Relaxed crystal structures

Zn5Ni24VO30 (C2/m), relaxed in r2SCAN+U:
{"group": "C2/m", "cell": {"a": 12.953, "b": 8.923, "c": 9.857, "beta": 101.97}, "sites": [["V", "2a", 0, 0, 0], ["Zn", "4g", 0, 0.3335, 0], ["Zn", "2d", 0, 0.5, 0.5], ["Zn", "4h", 0, 0.1667, 0.5], ["Ni", "4i", 0.3997, 0, 0.1994], ["Ni", "8j", 0.3995, 0.3333, 0.1995], ["Ni", "4i", 0.3989, 0.5, 0.6983], ["Ni", "8j", 0.3993, 0.1664, 0.6988], ["Ni", "4i", 0.3002, 0, 0.8993], ["Ni", "8j", 0.2991, 0.333, 0.899], ["Ni", "4i", 0.2999, 0.5, 0.3994], ["Ni", "8j", 0.2998, 0.1667, 0.3995], ["O", "4i", 0.2504, 0, 0.2502], ["O", "8j", 0.2502, 0.3335, 0.2502], ["O", "4i", 0.1532, 0, 0.9502], ["O", "8j", 0.1505, 0.333, 0.95], ["O", "4i", 0.1511, 0.5, 0.4502], ["O", "8j", 0.1512, 0.1668, 0.4505], ["O", "4i", 0.051, 0, 0.6523], ["O", "8j", 0.0511, 0.3333, 0.6521], ["O", "4i", 0.0512, 0.5, 0.1525], ["O", "8j", 0.0523, 0.1679, 0.1543]]}

Zn5Ni24CrO30 (C2/m), relaxed in r2SCAN+U:
{"group": "C2/m", "cell": {"a": 12.917, "b": 8.938, "c": 9.865, "beta": 101.86}, "sites": [["Cr", "2a", 0, 0, 0], ["Zn", "4g", 0, 0.3344, 0], ["Zn", "2d", 0, 0.5, 0.5], ["Zn", "4h", 0, 0.167, 0.5], ["Ni", "4i", 0.3997, 0, 0.1995], ["Ni", "8j", 0.4004, 0.3325, 0.2], ["Ni", "4i", 0.3991, 0.5, 0.6985], ["Ni", "8j", 0.399, 0.166, 0.6984], ["Ni", "4i", 0.2993, 0, 0.8994], ["Ni", "8j", 0.2995, 0.3324, 0.8985], ["Ni", "4i", 0.3001, 0.5, 0.3995], ["Ni", "8j", 0.2997, 0.1667, 0.3994], ["O", "4i", 0.2498, 0, 0.2496], ["O", "8j", 0.251, 0.3342, 0.2494], ["O", "4i", 0.1472, 0, 0.9519], ["O", "8j", 0.1513, 0.3338, 0.9505], ["O", "4i", 0.1517, 0.5, 0.452], ["O", "8j", 0.151, 0.1666, 0.4508], ["O", "4i", 0.0507, 0, 0.6527], ["O", "8j", 0.0514, 0.3337, 0.6522], ["O", "4i", 0.0515, 0.5, 0.152], ["O", "8j", 0.0524, 0.1701, 0.1553]]}

LiZn5Ni24O30 (C2/m), relaxed in r2SCAN+U:
{"group": "C2/m", "cell": {"a": 12.942, "b": 8.875, "c": 9.827, "beta": 102.15}, "sites": [["Li", "2a", 0, 0, 0], ["Zn", "2d", 0, 0.5, 0.5], ["Zn", "4g", 0, 0.3281, 0], ["Zn", "4h", 0, 0.1667, 0.5], ["Ni", "4i", 0.0995, 0, 0.2974], ["Ni", "4i", 0.2003, 0, 0.6008], ["Ni", "4i", 0.2992, 0, 0.8998], ["Ni", "4i", 0.3992, 0, 0.1986], ["Ni", "8j", 0.1, 0.165, 0.803], ["Ni", "8j", 0.1005, 0.3331, 0.2997], ["Ni", "8j", 0.1986, 0.1651, 0.0992], ["Ni", "8j", 0.2005, 0.3332, 0.6011], ["O", "4i", 0.051, 0, 0.6519], ["O", "4i", 0.1531, 0, 0.9487], ["O", "4i", 0.2502, 0, 0.2501], ["O", "4i", 0.3492, 0, 0.5509], ["O", "4i", 0.4497, 0, 0.8495], ["O", "8j", 0.0513, 0.3332, 0.652], ["O", "8j", 0.0519, 0.1687, 0.1546], ["O", "8j", 0.1507, 0.1656, 0.4487], ["O", "8j", 0.1508, 0.3331, 0.949], ["O", "8j", 0.2497, 0.167, 0.7499]]}

Zn5Ni24MnO30 (C2/m), relaxed in r2SCAN+U:
{"group": "C2/m", "cell": {"a": 12.962, "b": 8.93, "c": 9.854, "beta": 101.94}, "sites": [["Mn", "2a", 0, 0, 0], ["Zn", "4g", 0, 0.3345, 0], ["Zn", "2d", 0, 0.5, 0.5], ["Zn", "4h", 0, 0.1669, 0.5], ["Ni", "4i", 0.3995, 0, 0.1995], ["Ni", "8j", 0.3993, 0.3329, 0.2002], ["Ni", "4i", 0.3992, 0.5, 0.6983], ["Ni", "8j", 0.3994, 0.1663, 0.6987], ["Ni", "4i", 0.3003, 0, 0.8991], ["Ni", "8j", 0.2993, 0.3328, 0.8992], ["Ni", "4i", 0.2998, 0.5, 0.3994], ["Ni", "8j", 0.2997, 0.1666, 0.3996], ["O", "4i", 0.2498, 0, 0.2497], ["O", "8j", 0.2501, 0.3332, 0.2503], ["O", "4i", 0.1539, 0, 0.9488], ["O", "8j", 0.1508, 0.3329, 0.9498], ["O", "4i", 0.1514, 0.5, 0.4507], ["O", "8j", 0.1511, 0.1665, 0.4504], ["O", "4i", 0.0508, 0, 0.6523], ["O", "8j", 0.0512, 0.3335, 0.6519], ["O", "4i", 0.0505, 0.5, 0.1524], ["O", "8j", 0.0518, 0.1695, 0.155]]}

Zn5Ni24RuO30 (C2/m), relaxed in r2SCAN+U:
{"group": "C2/m", "cell": {"a": 12.956, "b": 8.917, "c": 9.87, "beta": 101.97}, "sites": [["Ru", "2a", 0, 0, 0], ["Zn", "4g", 0, 0.3317, 0], ["Zn", "2d", 0, 0.5, 0.5], ["Zn", "4h", 0, 0.1667, 0.5], ["Ni", "4i", 0.3998, 0, 0.1991], ["Ni", "8j", 0.3994, 0.3334, 0.1998], ["Ni", "4i", 0.3988, 0.5, 0.6977], ["Ni", "8j", 0.3991, 0.1657, 0.6979], ["Ni", "4i", 0.3013, 0, 0.8991], ["Ni", "8j", 0.2991, 0.3331, 0.8989], ["Ni", "4i", 0.2999, 0.5, 0.3995], ["Ni", "8j", 0.2998, 0.1667, 0.3992], ["O", "4i", 0.2506, 0, 0.25], ["O", "8j", 0.2498, 0.3337, 0.2502], ["O", "4i", 0.1538, 0, 0.9495], ["O", "8j", 0.1503, 0.3329, 0.9504], ["O", "4i", 0.1513, 0.5, 0.4507], ["O", "8j", 0.1512, 0.1672, 0.4507], ["O", "4i", 0.0511, 0, 0.652], ["O", "8j", 0.0509, 0.3335, 0.652], ["O", "4i", 0.051, 0.5, 0.1528], ["O", "8j", 0.0528, 0.1679, 0.1561]]}

Zn5Ni24FeO30 (C2/m), relaxed in r2SCAN+U:
{"group": "C2/m", "cell": {"a": 12.926, "b": 8.929, "c": 9.86, "beta": 101.93}, "sites": [["Fe", "2a", 0, 0, 0], ["Zn", "4g", 0, 0.3334, 0], ["Zn", "2d", 0, 0.5, 0.5], ["Zn", "4h", 0, 0.1668, 0.5], ["Ni", "4i", 0.3997, 0, 0.1993], ["Ni", "8j", 0.4001, 0.3327, 0.1999], ["Ni", "4i", 0.3992, 0.5, 0.6988], ["Ni", "8j", 0.3992, 0.1661, 0.6988], ["Ni", "4i", 0.2994, 0, 0.8996], ["Ni", "8j", 0.2996, 0.3325, 0.8987], ["Ni", "4i", 0.3, 0.5, 0.3995], ["Ni", "8j", 0.2997, 0.1667, 0.3994], ["O", "4i", 0.25, 0, 0.2498], ["O", "8j", 0.2507, 0.3338, 0.2498], ["O", "4i", 0.1496, 0, 0.9508], ["O", "8j", 0.1512, 0.3334, 0.9502], ["O", "4i", 0.1514, 0.5, 0.4508], ["O", "8j", 0.1511, 0.1668, 0.4506], ["O", "4i", 0.0509, 0, 0.6525], ["O", "8j", 0.0513, 0.3336, 0.6521], ["O", "4i", 0.0513, 0.5, 0.1522], ["O", "8j", 0.0523, 0.1697, 0.1552]]}

Zn6Ni23FeO30 (Cm), relaxed in r2SCAN+U:
{"group": "Cm", "cell": {"a": 12.969, "b": 8.917, "c": 9.868, "beta": 102.06}, "sites": [["Fe", "2a", 0.1006, 0, 0.3009], ["Zn", "2a", -0.001, 0, -0.0027], ["Zn", "4b", -0.0001, 0.3335, -0.0005], ["Zn", "2a", 0.5001, 0, 0.5001], ["Zn", "4b", 0.4993, 0.3331, 0.5005], ["Ni", "4b", 0.1005, 0.3331, 0.3007], ["Ni", "2a", 0.4005, 0, 0.199], ["Ni", "4b", 0.3987, 0.3332, 0.1991], ["Ni", "2a", 0.8992, 0, 0.6987], ["Ni", "4b", 0.8994, 0.3334, 0.6993], ["Ni", "2a", 0.6005, 0, 0.8008], ["Ni", "4b", 0.6005, 0.3332, 0.8007], ["Ni", "2a", 0.2999, 0, 0.8998], ["Ni", "4b", 0.2998, 0.3334, 0.8994], ["Ni", "2a", 0.7987, 0, 0.3997], ["Ni", "4b", 0.8004, 0.3332, 0.3995], ["Ni", "2a", 0.7, 0, 0.1004], ["Ni", "4b", 0.7005, 0.3333, 0.0999], ["Ni", "2a", 0.2008, 0, 0.6023], ["Ni", "4b", 0.2001, 0.3335, 0.6011], ["O", "2a", 0.2541, 0, 0.2487], ["O", "4b", 0.2493, 0.3326, 0.2497], ["O", "2a", 0.7499, 0, 0.7502], ["O", "4b", 0.7501, 0.3335, 0.7506], ["O", "2a", 0.151, 0, 0.9499], ["O", "4b", 0.1512, 0.3334, 0.9498], ["O", "2a", 0.6504, 0, 0.45], ["O", "4b", 0.652, 0.3322, 0.4528], ["O", "2a", 0.8487, 0, 0.05], ["O", "4b", 0.849, 0.333, 0.0495], ["O", "2a", 0.3491, 0, 0.5498], ["O", "4b", 0.3487, 0.333, 0.5503], ["O", "2a", 0.0512, 0, 0.652], ["O", "4b", 0.0509, 0.3334, 0.6525], ["O", "2a", 0.5517, 0, 0.1527], ["O", "4b", 0.5499, 0.3321, 0.1491], ["O", "2a", 0.9447, 0, 0.3489], ["O", "4b", 0.9495, 0.3325, 0.348], ["O", "2a", 0.449, 0, 0.848], ["O", "4b", 0.4486, 0.3335, 0.8469]]}
